Relaxed surfaces of Bi2Se3 (R-3m)

Miller indices refer to the conventional cell with roughly a = 4.1 Å, c = 28.6 Å. A slab's termination, or an adsorbate's site, needn't be the most stable one. Unless it was free, the lattice is the bulk crystal's, which may come from another functional.

A (0001) slab (4 Bi and 6 Se atoms), relaxed in r2SCAN+rVV10:
10
Lattice="4.0886 0 0 -2.0443 3.5409 0 0 0 30.9902" pbc="T T F"
Se 0 0 7.007
Bi 2.044 1.18 8.583
Se 0 2.361 10.542
Bi 0 0 12.494
Se 2.044 1.18 14.079
Se 0 2.361 16.912
Bi 0 0 18.497
Se 2.044 1.18 20.448
Bi 0 2.361 22.407
Se 0 0 23.983

A (0001) slab (6 Bi and 9 Se atoms), relaxed in r2SCAN+rVV10 with the first 5 atoms held:
15
Lattice="4.0886 0 0 -2.0443 3.5409 0 0 0 40.6118" pbc="T T F"
Se 0 2.361 16.852
Bi 0 0 18.393
Se 2.044 1.18 20.306
Bi 0 2.361 22.219
Se 0 0 23.76
Se 0 0 7.007
Bi 2.044 1.18 8.583
Se 0 2.361 10.542
Bi 0 0 12.494
Se 2.044 1.18 14.079
Se 2.044 1.18 26.533
Bi 0 2.361 28.118
Se 0 0 30.069
Bi 2.044 1.18 32.028
Se 0 2.361 33.605
